Relaxed surfaces of MgMnO3 (R-3)

Miller indices refer to the conventional cell with roughly a = 4.9 Å, c = 13.7 Å. A slab's termination, or an adsorbate's site, needn't be the most stable one. Unless it was free, the lattice is the bulk crystal's, which may come from another functional.

A (01-12) slab (6 Mg, 6 Mn and 18 O atoms), relaxed in r2SCAN:
30
Lattice="4.9313 0 0 0 5.3831 0 0 0 23.9415" pbc="T T F"
O 4.268 3.883 7.226
O 3.358 1.321 7.371
Mg 2.562 4.773 7.601
Mn 4.832 2.316 7.803
O 1.011 0.744 8.198
O 1.513 3.203 8.331
Mn 2.446 1.688 8.97
Mg 0.037 4.643 9.111
O 4.085 2.588 9.419
O 3.134 5.367 9.551
O 1.787 1.709 10.762
O 0.845 4.49 10.949
Mg 0.014 2.514 11.222
Mn 2.466 0.005 11.301
O 3.439 3.892 11.922
O 3.958 0.964 12.02
Mn 0 4.851 12.64
Mg 2.452 2.341 12.72
O 1.62 0.366 12.992
O 0.679 3.147 13.18
O 4.263 4.872 14.39
O 3.312 2.268 14.522
Mg 2.428 0.213 14.83
Mn 0.02 3.167 14.971
O 0.953 1.653 15.61
O 1.455 4.112 15.744
Mn 2.565 2.54 16.139
Mg 4.836 0.083 16.34
O 4.039 3.535 16.57
O 3.13 0.973 16.715

A (10-14) slab (8 Mg, 8 Mn and 24 O atoms), relaxed in r2SCAN:
40
Lattice="4.9313 0 0 0 7.3004 0 0 0 24.7578" pbc="T T F"
O 3.99 3.02 7.241
O 2.979 0.495 7.811
O 1.653 3.985 7.871
Mn 2.57 2.279 8.083
Mg 2.498 5.765 8.275
Mg 4.751 0.178 8.637
Mn 0.053 3.543 8.651
O 4.356 5.394 8.812
O 0.846 1.842 8.852
O 3.447 2.749 9.601
O 1.491 6.483 9.825
O 0.665 3.895 10.495
O 4.098 0.072 10.575
Mn 0.021 5.635 10.662
Mg 0.018 1.883 10.893
Mg 2.457 3.404 11.225
Mn 2.467 6.908 11.392
O 3.306 5.197 11.495
O 1.816 1.372 11.6
O 0.972 6.067 12.234
O 3.959 2.51 12.524
O 3.115 7.205 13.157
O 1.626 3.381 13.262
Mn 2.464 1.669 13.366
Mg 2.474 5.173 13.532
Mg 4.914 6.694 13.865
Mn 4.911 2.942 14.096
O 0.833 1.205 14.183
O 4.267 4.683 14.263
O 3.44 2.094 14.933
O 1.485 5.828 15.157
O 0.575 3.184 15.946
O 4.085 6.735 15.906
Mg 0.181 1.099 16.121
Mn 4.878 5.034 16.107
Mg 2.433 2.812 16.483
Mn 2.361 6.298 16.674
O 1.952 0.782 16.946
O 3.278 4.592 16.887
O 0.941 5.557 17.517

A (21-37) slab (18 Mg, 18 Mn and 54 O atoms), relaxed in r2SCAN:
90
Lattice="8.8098 0 0 -0.8512 8.7686 0 0 0 25.5632" pbc="T T F"
O 1.163 6.937 7.215
O -0.255 4.619 7.407
Mg 1.645 0.018 7.493
O 6.418 6.222 7.592
Mn -0.527 6.362 7.713
O 7.825 8.252 7.891
Mn 5.962 8.016 8.118
O 6.694 1.003 8.27
O 4.177 7.582 8.274
Mg 2.603 6.295 8.352
O 4.22 3.231 8.522
Mg 5.563 4.753 8.588
O 2.788 0.95 8.659
O 0.69 2.419 8.774
Mn 2.554 2.782 9.028
Mn 0.031 4.107 9.107
O 1.913 4.552 9.142
Mg 5.554 2.032 9.466
O 7.004 3.697 9.465
O -0.238 6.01 9.458
Mg 8.324 0.986 9.55
O 4.425 5.67 9.908
O 6.115 7.829 9.902
O 2.365 7.296 10.12
Mn 4.269 7.52 10.175
Mn 2.774 0.323 10.441
O 4.652 0.564 10.527
O 0.073 8.742 10.688
O 2.633 2.219 10.75
Mg 1.419 5.703 10.94
Mg 7.598 6.982 10.921
O 7.284 1.754 11.131
O 0.135 3.999 11.063
O 5.222 3.366 11.318
Mn 7.108 3.62 11.371
Mn 4.671 5.138 11.674
O 6.562 5.428 11.69
O 2.84 4.795 11.993
O 4.485 7.02 11.983
Mg 4.258 1.857 12.185
Mg 1.521 3.095 12.186
O 2.855 0.17 12.321
O 0.361 6.676 12.345
O 7.121 8.24 12.579
Mn 0.187 8.553 12.643
Mn 7.45 1.246 12.922
O 0.517 1.56 12.986
O 5.634 0.861 13.244
O 7.277 3.124 13.22
Mg 6.116 6.704 13.379
Mg 3.379 7.942 13.38
O 3.153 2.779 13.583
O 4.797 5.005 13.573
O 1.075 4.371 13.876
Mn 2.966 4.662 13.891
Mn 0.529 6.18 14.194
O 2.416 6.434 14.247
O 0.354 8.046 14.434
O 7.502 5.8 14.502
Mg 0.039 2.818 14.644
Mg 6.219 4.097 14.625
O 5.005 7.58 14.815
O 7.564 1.058 14.877
O 3.836 0.466 15.038
Mn 5.715 0.708 15.124
Mn 3.368 2.28 15.39
O 5.272 2.504 15.445
O 1.522 1.971 15.663
O 3.212 4.129 15.657
Mg 0.165 0.045 16.014
O 7.876 3.79 16.107
O 0.633 6.103 16.1
Mg 2.083 7.767 16.099
O 5.724 5.247 16.423
Mn 7.606 5.693 16.458
Mn 5.084 7.017 16.538
O 6.948 7.381 16.791
O 5.7 0.081 16.906
Mg 2.075 5.047 16.977
O 3.417 6.568 17.044
Mg 5.033 3.505 17.213
O 1.795 0.028 17.295
O 3.46 2.217 17.291
Mn 1.675 1.784 17.447
O 8.622 1.547 17.674
Mn 8.165 3.438 17.853
O 1.219 3.578 17.973
Mg 6.843 1.013 18.072
O 7.893 5.181 18.158
O 6.473 2.863 18.35

A (11-20) slab (10 Mg, 10 Mn and 30 O atoms), relaxed in r2SCAN:
50
Lattice="5.3831 0 0 0.8657 7.2489 0 0 0 26.1187" pbc="T T F"
O 3.089 5.468 7.208
O 5.007 2.802 7.399
O 0.968 0.663 7.558
Mg 1.543 2.615 8.109
Mg 4.65 4.642 8.08
Mn 4.732 1.227 8.224
Mn 1.893 6.171 8.19
O 5.389 6.606 8.63
O 1.394 4.43 8.936
O 3.084 1.794 9.08
O 5.527 1.843 9.726
O 2.635 6.469 9.819
O 3.998 4.264 9.955
Mg 4.67 6.24 10.499
Mg 1.711 1.031 10.642
Mn 3.982 2.497 10.611
Mn 2.27 4.76 10.592
O 2.272 2.998 11.267
O 3.651 0.794 11.424
O 0.771 5.394 11.55
O 3.205 5.485 12.095
O 4.883 2.827 12.231
O 0.873 0.626 12.415
Mg 4.764 4.656 13.03
Mn 4.532 1.142 13.064
Mg 1.484 2.592 13.088
Mn 1.716 6.107 13.054
O 5.375 6.622 13.703
O 1.365 4.422 13.888
O 3.043 1.763 14.024
O 5.478 1.854 14.569
O 2.597 6.454 14.695
O 3.976 4.25 14.851
Mn 3.979 2.488 15.527
Mn 2.266 4.751 15.508
Mg 4.537 6.217 15.477
Mg 1.579 1.008 15.62
O 2.25 2.984 16.164
O 3.614 0.779 16.299
O 0.721 5.406 16.392
O 3.164 5.454 17.038
O 4.854 2.819 17.181
O 0.86 0.644 17.489
Mn 4.356 1.078 17.929
Mn 1.517 6.022 17.895
Mg 1.599 2.607 18.039
Mg 4.706 4.634 18.009
O 5.281 6.586 18.561
O 1.241 4.447 18.72
O 3.16 1.781 18.91

A (22-43) slab (18 Mg, 18 Mn and 54 O atoms), relaxed in r2SCAN:
90
Lattice="8.5413 0 0 1.4235 9.464 0 0 0 25.1567" pbc="T T F"
O 6.857 1.075 7.14
O 1.603 1.468 7.384
O 4.133 1.37 7.554
Mn 2.765 0.162 7.884
Mn 5.578 0.268 7.937
O 5.575 8.444 7.89
Mg 1.164 7.437 7.95
Mg 8.381 1.671 8.18
Mg 2.853 2.678 8.448
O 1.392 5.588 8.388
O 2.879 8.248 8.388
O 4.653 5.581 8.51
O 8.096 8.231 8.467
O 7.16 5.555 8.703
Mn 5.779 4.39 9.13
O 7.319 3.184 9.223
Mn 8.634 4.596 9.172
Mg 5.94 7.112 9.246
Mg 3.06 6.162 9.472
O 2.699 0.652 9.622
O 1.323 3.221 9.569
O 5.814 0.656 9.723
O 4.385 3.169 9.667
O 8.419 0.538 9.844
Mn 8.463 8.739 10.215
Mn 2.806 8.893 10.204
O 1.437 7.597 10.466
Mg 4.239 1.266 10.728
O 4.112 7.571 10.655
Mg 7.147 1.947 10.832
O 5.648 4.976 10.819
O 8.722 5.008 10.919
O 7.168 7.568 10.879
O 2.793 4.97 11.066
Mn 1.459 3.636 11.383
Mn 4.269 3.868 11.443
O 2.925 2.555 11.781
O 5.521 2.516 11.914
Mg 7.114 5.735 11.901
O 6.984 0.017 11.962
O 8.657 2.487 12.029
O 2.993 9.366 12.032
Mg 1.453 6.335 12.054
O 5.609 9.382 12.208
Mn 4.29 8.03 12.49
Mn 7.098 8.328 12.667
O 5.78 6.977 12.949
Mg 8.512 0.559 13.103
O 1.308 4.407 13.129
O 8.395 6.992 13.125
O 4.444 4.378 13.243
O 2.981 6.877 13.196
Mg 2.851 1.16 13.256
O 7.04 4.339 13.376
Mn 5.696 3.026 13.714
Mn 8.506 3.258 13.774
O 7.172 1.924 14.092
O 1.243 1.886 14.238
O 4.317 1.918 14.338
Mg 2.818 4.947 14.326
O 4.22 8.79 14.279
Mg 5.726 5.628 14.429
O 7.276 8.787 14.503
O 1.41 8.761 14.691
Mn 2.925 7.62 14.942
Mn 8.582 7.465 14.953
O 1.545 6.356 15.314
O 4.151 6.238 15.434
O 5.58 3.725 15.49
O 7.265 6.243 15.536
O 8.642 3.673 15.588
Mg 6.906 0.732 15.686
O 2.646 3.71 15.934
Mg 5.449 9.247 15.911
Mn 1.331 2.298 15.985
Mn 4.186 2.504 16.027
O 2.805 1.339 16.454
O 5.313 1.313 16.647
Mg 7.112 4.216 16.709
O 3.292 8.127 16.69
O 8.573 1.306 16.769
O 8.509 8.11 16.769
Mg 1.584 5.224 16.978
Mn 4.386 6.627 17.22
Mg 1.683 8.921 17.208
Mn 7.2 6.732 17.273
O 5.814 7.915 17.267
O 5.831 5.524 17.603
O 8.361 5.427 17.773
O 3.108 5.82 18.017

A (12-32) slab (14 Mg, 14 Mn and 42 O atoms), relaxed in r2SCAN:
70
Lattice="7.3004 0 0 2.6926 8.3883 0 0 0 25.845" pbc="T T F"
O 7.255 7.182 7.317
O 6.545 0.252 7.877
O 1.464 1.817 7.92
Mg 5.558 6.601 8.08
Mn 8.862 6.814 8.06
O 8.59 5.019 8.447
O 3.514 6.731 8.358
Mn 0.944 0.34 8.549
Mg 4.59 0.466 8.517
O 4.007 3.767 8.806
Mg 2.093 3.224 9.116
O 5.472 8.288 9.199
O 5.953 5.286 9.427
Mn 5.526 3.487 9.656
O 8.185 7.096 9.71
O 5.2 1.664 9.974
Mg 3.793 5.518 10.004
O 7.401 3.413 10.135
Mn 7.749 5.255 10.092
O 0.578 0.52 10.319
O 2.612 2.044 10.905
O 2.115 4.924 10.888
Mn 2.311 0.159 11.027
Mg 6.092 0.03 11.069
O 4.786 3.812 11.258
O 4.53 6.767 11.461
Mn 4.328 2.016 11.658
Mg 7.924 2.264 11.667
O 4.052 0.15 11.758
O 7.254 5.623 11.908
O 6.093 1.681 12.399
O 9.256 7.152 12.535
Mg 5.443 5.153 12.577
O 1.472 0.547 12.704
Mn 8.962 5.267 12.665
O 1.221 3.492 13.142
Mn 3.724 7.161 13.18
O 3.43 5.275 13.31
Mg 7.243 7.275 13.268
O 3.9 2.359 13.446
O 5.432 6.805 13.937
O 5.941 3.89 14.087
Mg 2.069 1.776 14.178
Mn 5.665 2.024 14.187
O 8.156 5.661 14.384
O 5.207 0.228 14.587
Mn 7.683 3.88 14.819
Mg 3.901 4.009 14.776
O 7.382 1.996 14.941
O 3.27 7.504 14.957
O 2.115 3.52 15.526
O 2.592 0.626 15.71
Mg 8.893 6.91 15.841
Mn 4.937 7.173 15.753
O 4.794 2.376 15.871
O 4.501 5.332 16.135
Mn 4.467 0.553 16.189
O 6.733 7.142 16.418
O 7.214 4.139 16.647
Mg 0.6 0.816 16.729
O 5.987 0.273 17.039
Mg 5.403 3.574 17.328
Mn 1.749 3.7 17.296
O 4.096 7.409 17.398
O 1.871 5.697 17.487
Mn 3.824 5.614 17.785
Mg 7.128 5.827 17.765
O 1.229 2.223 17.925
O 3.449 3.788 17.968
O 5.431 5.246 18.529
